SrPd4Bi2 (I4/mcm)

The starting structure is a guess, made by putting other elements into another crystal's structure, and relaxing or resizing it with learned potentials.

How was it computed?
r2SCAN: meta-GGA DFT (our DFT code), gave the structure
PBEsol: plane-wave DFT (our DFT code), relaxed for itself
PET-OMat-S: machine-learned potential, relaxed for itself
mTASK: meta-GGA DFT (VASP), at the r2SCAN geometry

Computing times, on virtual CPUs of a shared AMD EPYC server
Method | k-points | One run
r2SCAN (our DFT code) | 5×5×5 | 69 s on 1 CPU
r2SCAN (VASP) | 5×5×5 | not given
PBEsol (our DFT code) | 5×5×5 | 42 s on 1 CPU
mTASK (VASP) | 5×5×5 | not given
r2SCAN+SOC (our DFT code) | 5×5×5 | 90 s on 8 CPUs
HSE06 (our DFT code) | 5×5×5 | 48 s on 12 CPUs
PET-OMat-S | n/a | under 1 s on 1 CPU
One run is the wall time to compute the 14-atom cell from scratch, at fixed geometry with those k-points, plus any analysis of its bands, orbitals and charges, which differs between methods.

mTASK is a more strongly nonlocal form of the meta-GGA TASK, made for the gaps of low-dimensional materials. The density of states is a broadened average over interpolated bands, and can be 20% or more from the value at the Fermi level itself. The k-mesh alone can make changes of about 3% in the density of states, so its trend here is hardly resolved.

Where are the atoms?
data_SrPd4Bi2
_symmetry_space_group_name_H-M 'I4/mcm'
_symmetry_Int_Tables_number 140
_cell_length_a 8.372
_cell_length_b 8.372
_cell_length_c 8.71
_cell_angle_alpha 90
_cell_angle_beta 90
_cell_angle_gamma 90
loop_
_atom_site_label
_atom_site_fract_x
_atom_site_fract_y
_atom_site_fract_z
Sr1 0 0 0.25
Pd1 0.1452 0.3548 0.1654
Bi1 0.3464 0.1536 0

What does the calculation predict?
Property | r2SCAN | PBEsol | PET-OMat-S | mTASK
Formation energy (eV/atom) | −0.505 | −0.488 | −0.486 | n/a
Bulk modulus (GPa) | n/a | 95 | 80 | n/a
Density of states within 0.4 eV of E_F (states/eV per atom) | 0.50 | 0.50 | n/a | 0.45

The hybrid HSE06 in our DFT code disagrees on the formation energy, giving −0.665 eV/atom.

What is known of its stability?
At 0 K, PBEsol finds no imaginary vibration at the zone centre.